Relaxed structures from a DFT study of Mn on Ir's site at the 1/2⟨110⟩ 60° dislocation in Ir (Fm-3m)

They can include metastable forms and reference structures, such as a clean host or a free molecule. Learned potentials proposed many of the starting structures, and made any amorphous part.

The defect in the dipole's cell (Ir629Mn, net moment 1.5 μB), relaxed in PBEsol with the first 417 atoms held:
630
Lattice="41.2196 0 -0.6772 1.2199 26.5685 0.7014 0 0 8.1259" pbc="T T T"
Ir 34.02 0.874 -0.262
Ir 29.19 1.041 -0.292
Ir 24.336 1.26 -0.314
Ir 38.848 0.854 -0.192
Ir 35.643 3.057 -0.193
Ir 30.854 3.17 -0.224
Ir 26.027 3.374 -0.24
Ir 32.51 5.323 -0.163
Ir 27.737 5.492 -0.171
Ir 22.82 5.698 -0.175
Ir 40.429 3.069 -0.131
Ir 37.247 5.254 -0.142
Ir 24.94 7.872 -0.109
Ir 20.484 8.04 -0.073
Ir 26.536 10.019 -0.053
Ir 16.011 7.983 0.024
Ir 21.998 10.23 -0.01
Ir 23.564 12.403 0.025
Ir 17.475 10.246 0.074
Ir 19.005 12.484 0.07
Ir 15.953 14.682 0.139
Ir 20.551 14.695 0.09
Ir 22.118 16.889 0.12
Ir 12.946 10.178 0.213
Ir 14.444 12.432 0.158
Ir 11.351 14.57 0.23
Ir 23.715 19.074 0.159
Ir 25.382 21.24 0.206
Ir 11.497 7.925 0.259
Ir 9.859 12.287 0.304
Ir 27.056 23.379 0.269
Ir 28.732 25.497 0.338
Ir 23.893 25.694 0.313
Ir 8.376 9.992 0.387
Ir 5.27 12.09 0.448
Ir 6.76 14.384 0.36
Ir 2.274 7.549 0.544
Ir 6.922 7.704 0.468
Ir 3.773 9.811 0.503
Ir 2.463 0.949 0.604
Ir 3.997 3.19 0.607
Ir 0.762 5.301 0.563
Ir 5.506 5.436 0.586
Ir 7.292 1.122 0.678
Ir 8.803 3.365 0.669
Ir 10.305 5.602 0.677
Ir 12.145 1.304 0.775
Ir 17.028 1.386 0.948
Ir 13.699 3.519 0.879
Ir 21.9 1.357 1.022
Ir 18.641 3.585 1.041
Ir 36.431 0.846 1.119
Ir 31.609 0.943 1.074
Ir 26.766 1.15 1.052
Ir 33.252 3.097 1.143
Ir 28.447 3.265 1.122
Ir 23.597 3.489 1.104
Ir 15.245 5.711 1.092
Ir 38.034 3.048 1.187
Ir 34.88 5.274 1.2
Ir 39.614 5.263 1.228
Ir 30.131 5.398 1.186
Ir 25.317 5.599 1.183
Ir 20.22 5.746 1.175
Ir 27.206 7.746 1.238
Ir 18.258 8.008 1.315
Ir 22.705 7.995 1.259
Ir 24.265 10.141 1.319
Ir 2.131 25.277 1.271
Ir 19.733 10.259 1.379
Ir 21.284 12.469 1.398
Ir 22.851 14.649 1.43
Ir 5.482 23.209 1.39
Ir 6.988 25.452 1.382
Ir 13.752 7.978 1.495
Ir 15.216 10.219 1.49
Ir 16.726 12.467 1.462
Ir 13.652 14.636 1.533
Ir 18.251 14.704 1.465
Ir 24.428 16.827 1.468
Ir 15.171 16.891 1.512
Ir 19.802 16.921 1.481
Ir 12.038 19.034 1.535
Ir 16.707 19.131 1.51
Ir 21.382 19.122 1.511
Ir 8.789 21.141 1.481
Ir 13.537 21.285 1.504
Ir 18.272 21.353 1.531
Ir 10.291 23.387 1.456
Ir 15.081 23.522 1.514
Ir 11.82 25.629 1.454
Ir 12.154 12.372 1.579
Ir 9.054 14.484 1.645
Ir 10.546 16.768 1.584
Ir 7.398 18.868 1.626
Ir 23.007 21.306 1.554
Ir 24.653 23.467 1.613
Ir 19.867 23.557 1.579
Ir 16.652 25.742 1.564
Ir 21.483 25.749 1.647
Ir 9.222 7.81 1.74
Ir 10.664 10.097 1.656
Ir 7.565 12.187 1.735
Ir 5.95 16.577 1.71
Ir 26.309 25.604 1.682
Ir 6.079 9.893 1.807
Ir 0.049 0.886 1.904
Ir 1.602 3.119 1.934
Ir 3.131 5.362 1.928
Ir 4.603 7.618 1.871
Ir 4.875 1.031 1.997
Ir 6.399 3.274 1.99
Ir 7.892 5.521 1.958
Ir 9.719 1.218 2.072
Ir 11.224 3.461 2.081
Ir 14.583 1.353 2.225
Ir 19.468 1.397 2.347
Ir 16.165 3.555 2.34
Ir 12.782 5.647 2.277
Ir 34.02 0.874 2.447
Ir 29.19 1.041 2.416
Ir 24.336 1.26 2.395
Ir 21.138 3.581 2.435
Ir 38.848 0.854 2.517
Ir 35.643 3.057 2.515
Ir 30.854 3.17 2.485
Ir 26.027 3.374 2.469
Ir 32.51 5.323 2.546
Ir 27.737 5.492 2.538
Ir 17.706 5.741 2.507
Ir 22.82 5.698 2.534
Ir 40.429 3.069 2.577
Ir 37.247 5.254 2.567
Ir 24.94 7.872 2.6
Ir 20.484 8.04 2.636
Ir 16.011 7.983 2.732
Ir 26.536 10.019 2.656
Ir 21.998 10.23 2.698
Ir 23.564 12.403 2.733
Ir 4.559 25.355 2.693
Ir 17.475 10.246 2.783
Ir 19.005 12.484 2.778
Ir 15.953 14.682 2.848
Ir 20.551 14.695 2.799
Ir 17.486 16.921 2.847
Ir 22.118 16.889 2.828
Ir 6.395 21.055 2.807
Ir 11.166 21.22 2.848
Ir 7.888 23.301 2.78
Ir 12.688 23.464 2.837
Ir 9.407 25.544 2.772
Ir 12.946 10.178 2.922
Ir 14.444 12.432 2.867
Ir 11.351 14.57 2.938
Ir 12.857 16.839 2.896
Ir 9.711 18.96 2.923
Ir 14.371 19.093 2.871
Ir 19.045 19.142 2.863
Ir 23.715 19.074 2.867
Ir 25.382 21.24 2.915
Ir 15.905 21.333 2.87
Ir 20.639 21.343 2.898
Ir 17.475 23.554 2.904
Ir 14.233 25.7 2.857
Ir 11.497 7.925 2.968
Ir 9.859 12.287 3.013
Ir 8.244 16.68 2.993
Ir 27.056 23.379 2.977
Ir 22.258 23.529 2.953
Ir 28.732 25.497 3.046
Ir 23.893 25.694 3.022
Ir 19.07 25.762 2.969
Ir 8.376 9.992 3.096
Ir 6.76 14.384 3.069
Ir 6.922 7.704 3.177
Ir 3.773 9.811 3.212
Ir 5.27 12.09 3.156
Ir 2.463 0.949 3.312
Ir 3.997 3.19 3.316
Ir 0.762 5.301 3.272
Ir 5.506 5.436 3.295
Ir 2.274 7.549 3.253
Ir 7.292 1.122 3.386
Ir 8.803 3.365 3.377
Ir 10.305 5.602 3.386
Ir 12.145 1.304 3.484
Ir 13.699 3.519 3.587
Ir 17.028 1.386 3.657
Ir 21.9 1.357 3.731
Ir 18.641 3.585 3.749
Ir 36.431 0.846 3.828
Ir 31.609 0.943 3.783
Ir 26.766 1.15 3.761
Ir 28.447 3.265 3.831
Ir 23.597 3.489 3.813
Ir 15.245 5.711 3.801
Ir 38.034 3.048 3.895
Ir 33.252 3.097 3.852
Ir 34.88 5.274 3.908
Ir 39.614 5.263 3.937
Ir 30.131 5.398 3.894
Ir 25.317 5.599 3.892
Ir 20.22 5.746 3.883
Ir 27.206 7.746 3.947
Ir 18.258 8.008 4.023
Ir 22.705 7.995 3.968
Ir 24.265 10.141 4.028
Ir 2.131 25.277 3.98
Ir 19.733 10.259 4.088
Ir 21.284 12.469 4.106
Ir 22.851 14.649 4.139
Ir 5.482 23.209 4.098
Ir 6.988 25.452 4.091
Ir 13.752 7.978 4.203
Ir 15.216 10.219 4.199
Ir 16.726 12.467 4.17
Ir 13.652 14.636 4.241
Ir 18.251 14.704 4.174
Ir 24.428 16.827 4.177
Ir 15.171 16.891 4.221
Ir 19.802 16.921 4.19
Ir 12.038 19.034 4.244
Ir 16.707 19.132 4.218
Ir 21.382 19.122 4.219
Ir 8.789 21.141 4.19
Ir 13.537 21.285 4.213
Ir 18.272 21.353 4.239
Ir 10.291 23.387 4.164
Ir 15.081 23.522 4.222
Ir 11.82 25.629 4.163
Ir 12.154 12.372 4.288
Ir 10.546 16.768 4.292
Ir 7.398 18.868 4.335
Ir 23.007 21.306 4.263
Ir 24.653 23.467 4.322
Ir 19.867 23.557 4.287
Ir 16.652 25.742 4.273
Ir 9.222 7.81 4.449
Ir 10.664 10.097 4.365
Ir 7.565 12.187 4.444
Ir 9.054 14.484 4.353
Ir 5.95 16.577 4.419
Ir 26.309 25.604 4.39
Ir 21.483 25.749 4.355
Ir 6.079 9.893 4.516
Ir 0.049 0.886 4.613
Ir 1.602 3.119 4.642
Ir 3.131 5.362 4.637
Ir 4.603 7.618 4.579
Ir 4.875 1.031 4.705
Ir 6.399 3.274 4.699
Ir 7.892 5.521 4.667
Ir 9.719 1.218 4.78
Ir 11.224 3.461 4.79
Ir 14.583 1.353 4.933
Ir 16.165 3.555 5.048
Ir 12.782 5.647 4.985
Ir 29.19 1.041 5.125
Ir 24.336 1.26 5.103
Ir 19.468 1.397 5.056
Ir 21.138 3.581 5.144
Ir 34.02 0.874 5.156
Ir 38.848 0.854 5.226
Ir 35.643 3.057 5.224
Ir 30.854 3.17 5.194
Ir 26.027 3.374 5.178
Ir 27.737 5.492 5.246
Ir 17.706 5.741 5.216
Ir 22.82 5.698 5.243
Ir 40.429 3.069 5.286
Ir 32.51 5.323 5.254
Ir 37.247 5.254 5.275
Ir 24.94 7.872 5.308
Ir 20.484 8.04 5.344
Ir 16.011 7.983 5.441
Ir 26.536 10.019 5.365
Ir 21.998 10.23 5.407
Ir 23.564 12.403 5.442
Ir 4.559 25.355 5.402
Ir 17.475 10.246 5.492
Ir 19.005 12.484 5.487
Ir 20.551 14.695 5.508
Ir 22.118 16.889 5.537
Ir 6.395 21.055 5.516
Ir 7.888 23.301 5.489
Ir 12.688 23.464 5.546
Ir 9.407 25.544 5.481
Ir 12.946 10.178 5.63
Ir 14.444 12.432 5.576
Ir 11.351 14.57 5.647
Ir 15.953 14.682 5.556
Ir 12.857 16.839 5.605
Ir 17.486 16.921 5.556
Ir 9.711 18.96 5.631
Ir 14.371 19.093 5.58
Ir 19.045 19.142 5.572
Ir 23.715 19.074 5.576
Ir 11.166 21.22 5.557
Ir 25.382 21.24 5.623
Ir 15.905 21.333 5.579
Ir 20.639 21.343 5.607
Ir 17.475 23.554 5.613
Ir 14.233 25.7 5.565
Ir 11.497 7.925 5.676
Ir 9.859 12.287 5.722
Ir 8.244 16.68 5.702
Ir 27.056 23.379 5.686
Ir 22.258 23.529 5.662
Ir 23.893 25.694 5.73
Ir 19.07 25.762 5.678
Ir 8.376 9.992 5.804
Ir 6.76 14.384 5.778
Ir 28.732 25.497 5.755
Ir 6.922 7.704 5.885
Ir 3.773 9.811 5.921
Ir 5.27 12.09 5.865
Ir 2.463 0.949 6.021
Ir 3.997 3.19 6.024
Ir 0.762 5.301 5.981
Ir 5.506 5.436 6.003
Ir 2.274 7.549 5.961
Ir 7.292 1.122 6.095
Ir 8.803 3.365 6.086
Ir 10.305 5.602 6.094
Ir 12.145 1.304 6.192
Ir 13.699 3.519 6.296
Ir 17.028 1.386 6.366
Ir 21.9 1.357 6.439
Ir 36.431 0.846 6.537
Ir 31.609 0.943 6.492
Ir 26.766 1.15 6.47
Ir 28.447 3.265 6.539
Ir 23.597 3.489 6.521
Ir 18.641 3.585 6.458
Ir 15.245 5.711 6.509
Ir 38.034 3.048 6.604
Ir 33.252 3.097 6.561
Ir 34.88 5.274 6.617
Ir 39.614 5.263 6.645
Ir 30.131 5.398 6.603
Ir 25.317 5.599 6.6
Ir 20.22 5.746 6.592
Ir 27.206 7.746 6.655
Ir 18.258 8.008 6.732
Ir 22.705 7.995 6.677
Ir 24.265 10.141 6.737
Ir 2.131 25.277 6.689
Ir 19.733 10.259 6.796
Ir 21.284 12.469 6.815
Ir 22.851 14.649 6.848
Ir 5.482 23.209 6.807
Ir 6.988 25.452 6.799
Ir 13.752 7.978 6.912
Ir 15.216 10.219 6.908
Ir 16.726 12.467 6.879
Ir 18.251 14.704 6.882
Ir 24.428 16.827 6.886
Ir 15.171 16.891 6.929
Ir 19.802 16.921 6.899
Ir 16.707 19.132 6.927
Ir 21.382 19.122 6.928
Ir 8.789 21.141 6.899
Ir 13.537 21.285 6.922
Ir 18.272 21.353 6.948
Ir 10.291 23.387 6.873
Ir 15.081 23.522 6.931
Ir 11.82 25.629 6.871
Ir 12.154 12.372 6.997
Ir 13.652 14.636 6.95
Ir 10.546 16.768 7.001
Ir 7.398 18.868 7.043
Ir 12.038 19.034 6.952
Ir 23.007 21.306 6.971
Ir 24.653 23.467 7.03
Ir 19.867 23.557 6.996
Ir 16.652 25.742 6.982
Ir 10.664 10.097 7.074
Ir 9.054 14.484 7.062
Ir 5.95 16.577 7.128
Ir 26.309 25.604 7.099
Ir 21.483 25.749 7.064
Ir 9.222 7.81 7.158
Ir 6.079 9.893 7.224
Ir 7.565 12.187 7.153
Ir 0.049 0.886 7.322
Ir 3.131 5.362 7.346
Ir 4.603 7.618 7.288
Ir 4.875 1.031 7.414
Ir 1.602 3.119 7.351
Ir 6.399 3.274 7.407
Ir 7.892 5.521 7.376
Ir 9.719 1.218 7.489
Ir 11.224 3.461 7.498
Ir 14.583 1.353 7.642
Ir 12.782 5.647 7.694
Ir 19.468 1.397 7.765
Ir 16.165 3.555 7.757
Ir 21.138 3.581 7.852
Ir 17.706 5.741 7.925
Ir 4.559 25.355 8.11
Ir 6.395 21.055 8.225
Ir 7.888 23.301 8.198
Ir 9.407 25.544 8.19
Ir 12.857 16.839 8.313
Ir 17.486 16.921 8.265
Ir 9.711 18.96 8.34
Ir 14.371 19.093 8.289
Ir 19.045 19.142 8.28
Ir 11.166 21.22 8.266
Ir 15.905 21.333 8.287
Ir 20.639 21.343 8.316
Ir 12.688 23.464 8.254
Ir 17.475 23.554 8.321
Ir 14.233 25.7 8.274
Ir 8.244 16.68 8.411
Ir 22.258 23.529 8.371
Ir 19.07 25.762 8.387
Ir 34.148 7.5 -0.118
Ir 38.821 7.468 -0.115
Ir 29.503 7.642 -0.119
Ir 35.734 9.698 -0.084
Ir 40.365 9.703 -0.11
Ir 31.116 9.814 -0.072
Ir 37.29 11.907 -0.062
Ir 38.818 14.135 -0.051
Ir 40.332 16.379 -0.071
Ir 41.799 18.626 -0.053
Ir 32.694 11.985 -0.031
Ir 28.119 12.183 -0.006
Ir 34.278 14.178 0.006
Ir 29.713 14.351 0.038
Mn 35.822 16.366 0.035
Ir 25.147 14.571 0.064
Ir 31.295 16.508 0.084
Ir 26.729 16.74 0.108
Ir 32.869 18.647 0.143
Ir 37.302 18.551 0.091
Ir 28.344 18.902 0.158
Ir 35.222 20.862 0.22
Ir 30.178 21.047 0.212
Ir 40.235 20.882 0.271
Ir 36.83 23.012 0.34
Ir 31.899 23.157 0.287
Ir 3.661 16.477 0.447
Ir 38.462 25.212 0.427
Ir 33.595 25.279 0.366
Ir 2.169 14.212 0.518
Ir 41.779 23.072 0.465
Ir 0.669 11.953 0.554
Ir 36.483 7.47 1.238
Ir 41.158 7.497 1.235
Ir 31.819 7.559 1.234
Ir 33.421 9.738 1.277
Ir 38.05 9.683 1.259
Ir 28.819 9.905 1.29
Ir 34.993 11.931 1.308
Ir 39.587 11.917 1.267
Ir 30.401 12.074 1.336
Ir 36.537 14.155 1.32
Ir 41.098 14.163 1.258
Ir 38.051 16.35 1.321
Ir 3.972 20.984 1.347
Ir 25.842 12.3 1.363
Ir 31.989 14.241 1.377
Ir 27.433 14.466 1.406
Ir 33.586 16.398 1.394
Ir 39.543 18.619 1.4
Ir 29.017 16.632 1.453
Ir 35.091 18.55 1.465
Ir 30.624 18.784 1.508
Ir 26.039 19 1.514
Ir 32.64 20.935 1.568
Ir 37.769 20.852 1.586
Ir 27.77 21.151 1.565
Ir 29.472 23.273 1.632
Ir 34.342 23.047 1.66
Ir 39.315 23.039 1.739
Ir 36.027 25.217 1.745
Ir 31.16 25.385 1.704
Ir 4.464 14.288 1.795
Ir 40.907 25.24 1.845
Ir 1.461 9.748 1.896
Ir 2.971 12.012 1.861
Ir 1.381 16.411 1.889
Ir 2.836 18.653 1.853
Ir 1.475 20.936 2.422
Ir 34.148 7.5 2.591
Ir 38.821 7.47 2.595
Ir 29.502 7.641 2.589
Ir 35.733 9.695 2.624
Ir 40.366 9.703 2.599
Ir 31.114 9.81 2.637
Ir 37.291 11.905 2.644
Ir 40.332 16.378 2.635
Ir 32.694 11.986 2.677
Ir 28.119 12.183 2.703
Ir 38.816 14.136 2.66
Ir 34.269 14.161 2.713
Ir 29.712 14.35 2.746
Ir 35.823 16.349 2.718
Ir 41.801 18.627 2.654
Ir 3.045 23.114 2.667
Ir 25.147 14.571 2.773
Ir 31.293 16.51 2.791
Ir 26.731 16.74 2.818
Ir 37.302 18.575 2.8
Ir 32.868 18.646 2.853
Ir 28.344 18.903 2.868
Ir 35.224 20.87 2.932
Ir 30.177 21.047 2.92
Ir 40.235 20.88 2.981
Ir 36.833 23.016 3.049
Ir 31.899 23.157 2.995
Ir 5.104 18.754 3.08
Ir 38.462 25.213 3.135
Ir 33.596 25.278 3.074
Ir 2.169 14.211 3.227
Ir 3.66 16.477 3.157
Ir 41.777 23.072 3.174
Ir 0.669 11.953 3.262
Ir 36.483 7.47 3.947
Ir 41.159 7.497 3.944
Ir 31.818 7.558 3.943
Ir 33.421 9.738 3.985
Ir 38.048 9.69 3.968
Ir 28.818 9.905 3.999
Ir 34.993 11.929 4.019
Ir 39.59 11.916 3.975
Ir 30.402 12.074 4.044
Ir 36.544 14.128 4.047
Ir 41.099 14.16 3.965
Ir 25.841 12.3 4.072
Ir 31.989 14.242 4.086
Ir 27.433 14.467 4.115
Ir 33.562 16.405 4.124
Ir 38.075 16.353 4.052
Ir 39.542 18.614 4.108
Ir 3.972 20.984 4.056
Ir 29.024 16.631 4.162
Ir 35.087 18.564 4.184
Ir 30.624 18.786 4.218
Ir 26.038 19 4.223
Ir 32.638 20.937 4.277
Ir 37.765 20.854 4.296
Ir 27.77 21.152 4.274
Ir 29.471 23.273 4.34
Ir 34.347 23.045 4.369
Ir 39.313 23.039 4.448
Ir 31.16 25.386 4.412
Ir 4.464 14.287 4.504
Ir 36.027 25.216 4.454
Ir 1.461 9.748 4.604
Ir 2.971 12.011 4.569
Ir 1.374 16.411 4.598
Ir 2.835 18.653 4.562
Ir 40.906 25.24 4.554
Ir 1.475 20.936 5.13
Ir 34.148 7.5 5.299
Ir 38.821 7.471 5.301
Ir 29.502 7.641 5.298
Ir 35.733 9.694 5.333
Ir 40.366 9.704 5.307
Ir 31.114 9.81 5.345
Ir 40.334 16.379 5.348
Ir 37.292 11.901 5.354
Ir 32.694 11.986 5.388
Ir 28.118 12.183 5.411
Ir 38.818 14.137 5.367
Ir 34.268 14.161 5.425
Ir 41.8 18.629 5.365
Ir 3.046 23.114 5.376
Ir 29.712 14.351 5.456
Ir 25.147 14.571 5.482
Ir 35.82 16.352 5.471
Ir 31.295 16.51 5.504
Ir 26.731 16.74 5.525
Ir 37.302 18.577 5.515
Ir 32.873 18.645 5.56
Ir 28.343 18.902 5.576
Ir 35.212 20.863 5.642
Ir 30.178 21.047 5.63
Ir 40.234 20.882 5.688
Ir 31.899 23.157 5.703
Ir 5.104 18.754 5.788
Ir 36.828 23.012 5.757
Ir 38.46 25.211 5.844
Ir 33.595 25.279 5.783
Ir 2.168 14.211 5.935
Ir 3.66 16.477 5.863
Ir 41.778 23.072 5.883
Ir 0.669 11.953 5.972
Ir 36.483 7.47 6.656
Ir 41.158 7.497 6.652
Ir 31.819 7.558 6.652
Ir 33.421 9.738 6.694
Ir 38.05 9.683 6.678
Ir 28.819 9.906 6.707
Ir 34.993 11.93 6.729
Ir 39.588 11.916 6.684
Ir 41.099 14.162 6.674
Ir 30.401 12.074 6.752
Ir 25.841 12.3 6.781
Ir 36.54 14.141 6.764
Ir 31.989 14.241 6.797
Ir 27.433 14.466 6.824
Ir 38.05 16.356 6.783
Ir 39.543 18.62 6.818
Ir 3.973 20.984 6.765
Ir 33.586 16.399 6.855
Ir 29.018 16.632 6.871
Ir 35.096 18.534 6.917
Ir 30.625 18.783 6.925
Ir 26.038 19 6.931
Ir 32.64 20.935 6.985
Ir 37.763 20.851 7.006
Ir 27.77 21.151 6.982
Ir 29.472 23.273 7.049
Ir 34.343 23.047 7.078
Ir 31.16 25.385 7.121
Ir 4.464 14.288 7.212
Ir 39.314 23.038 7.157
Ir 36.026 25.217 7.163
Ir 1.46 9.748 7.313
Ir 2.971 12.012 7.278
Ir 1.381 16.411 7.307
Ir 2.836 18.653 7.27
Ir 40.907 25.239 7.262
Ir 1.475 20.935 7.839
Ir 3.046 23.114 8.085
Ir 5.104 18.755 8.497
